Relaxed structures: PdS2 on In2Se3-up

In the stack, the two sheets are strained by up to about 3% to share a cell.

The stack (In30Pd14S28Se45), relaxed in r2SCAN+rVV10:
117
Lattice="12.1187 0 0 2.3711 17.3418 0 0 0 25.2975" pbc="T T F"
Se 4.033 -0.002 6.996
Se 2.084 3.46 6.99
Se 6.125 3.466 6.991
Se 10.165 3.466 6.995
Se 4.172 6.935 6.992
Se 8.214 6.933 6.991
Se 12.249 6.935 6.99
Se 2.222 10.405 6.99
Se 6.267 10.404 6.985
Se 10.298 10.403 6.988
Se 4.312 13.875 6.993
Se 8.352 13.871 6.992
Se 12.395 13.872 6.99
Se 10.445 17.338 6.993
Se 14.484 17.339 6.995
In 4.103 2.32 8.238
In 8.138 2.316 8.241
In 12.178 2.317 8.24
In 2.145 5.783 8.23
In 6.187 5.787 8.236
In 10.228 5.787 8.24
In 4.241 9.259 8.232
In 8.276 9.253 8.234
In 12.314 9.256 8.231
In 2.29 12.721 8.238
In 6.326 12.721 8.234
In 10.37 12.723 8.233
In 4.379 16.193 8.243
In 8.42 16.189 8.237
In 12.461 16.189 8.239
Se 2.13 5.772 10.738
Se 6.178 5.776 10.748
Se 8.264 9.247 10.748
Se 4.225 9.251 10.738
Se 12.292 9.251 10.74
Se 6.309 12.718 10.746
Se 10.349 12.714 10.744
Se 4.08 2.306 10.755
Se 8.121 2.31 10.753
Se 12.164 2.308 10.756
Se 10.208 5.779 10.754
Se 2.274 12.721 10.751
Se 4.359 16.188 10.761
Se 8.398 16.188 10.75
Se 12.447 16.183 10.753
In 6.073 1.153 12.447
In 10.123 1.152 12.435
In 4.136 4.611 12.427
In 8.175 4.622 12.449
In 12.212 4.63 12.43
In 2.178 8.089 12.394
In 6.233 8.084 12.423
In 10.252 8.098 12.442
In 4.269 11.558 12.427
In 8.3 11.56 12.431
In 12.339 11.556 12.427
In 6.34 15.034 12.436
In 10.391 15.024 12.425
In 2.036 1.155 12.459
In 2.312 15.02 12.454
Se 8.093 -0.001 13.746
Se 4.193 6.938 13.71
Se 12.28 6.962 13.74
Se 2.237 10.39 13.724
Se 6.273 10.396 13.747
Se 8.34 13.886 13.741
Se 4.045 0.009 13.786
Se 2.103 3.491 13.764
Se 6.152 3.471 13.77
Se 10.197 3.464 13.761
Se 8.237 6.935 13.777
Se 10.299 10.423 13.763
Se 4.321 13.862 13.775
Se 12.385 13.865 13.76
Se 2.375 17.338 13.782
S 9.235 1.116 16.988
S 1.745 1.84 17.004
S 4.363 3.602 17.008
S 9.009 4.341 17
S 11.626 6.062 17.042
S 6.771 8.55 17.008
S 11.431 9.276 17.005
S 6.566 11.778 16.996
S 9.208 13.511 17.031
S 13.836 14.241 17.02
S 4.338 15.986 17
S 8.973 16.711 16.998
S 4.152 6.813 17.068
S 1.93 11.039 17.056
Pd 0.303 0.164 17.633
Pd 3.943 1.405 17.625
Pd 7.572 2.645 17.613
Pd 11.202 3.876 17.642
Pd 9.978 7.598 17.642
Pd 5.126 10.087 17.64
Pd 8.764 11.317 17.625
Pd 3.912 13.797 17.64
Pd 7.536 15.034 17.641
Pd 11.171 16.268 17.634
Pd 2.711 5.12 17.652
Pd 6.349 6.363 17.653
Pd 1.498 8.838 17.654
Pd 12.391 12.559 17.656
S 6.134 0.967 18.271
S 10.768 1.69 18.277
S 1.274 3.431 18.282
S 5.923 4.167 18.273
S 8.537 5.92 18.297
S 1.065 6.648 18.292
S 3.687 8.417 18.327
S 8.328 9.132 18.264
S 10.951 10.87 18.282
S 3.487 11.618 18.31
S 6.103 13.354 18.298
S 10.745 14.089 18.311
S 13.359 15.832 18.293
S 5.884 16.562 18.273
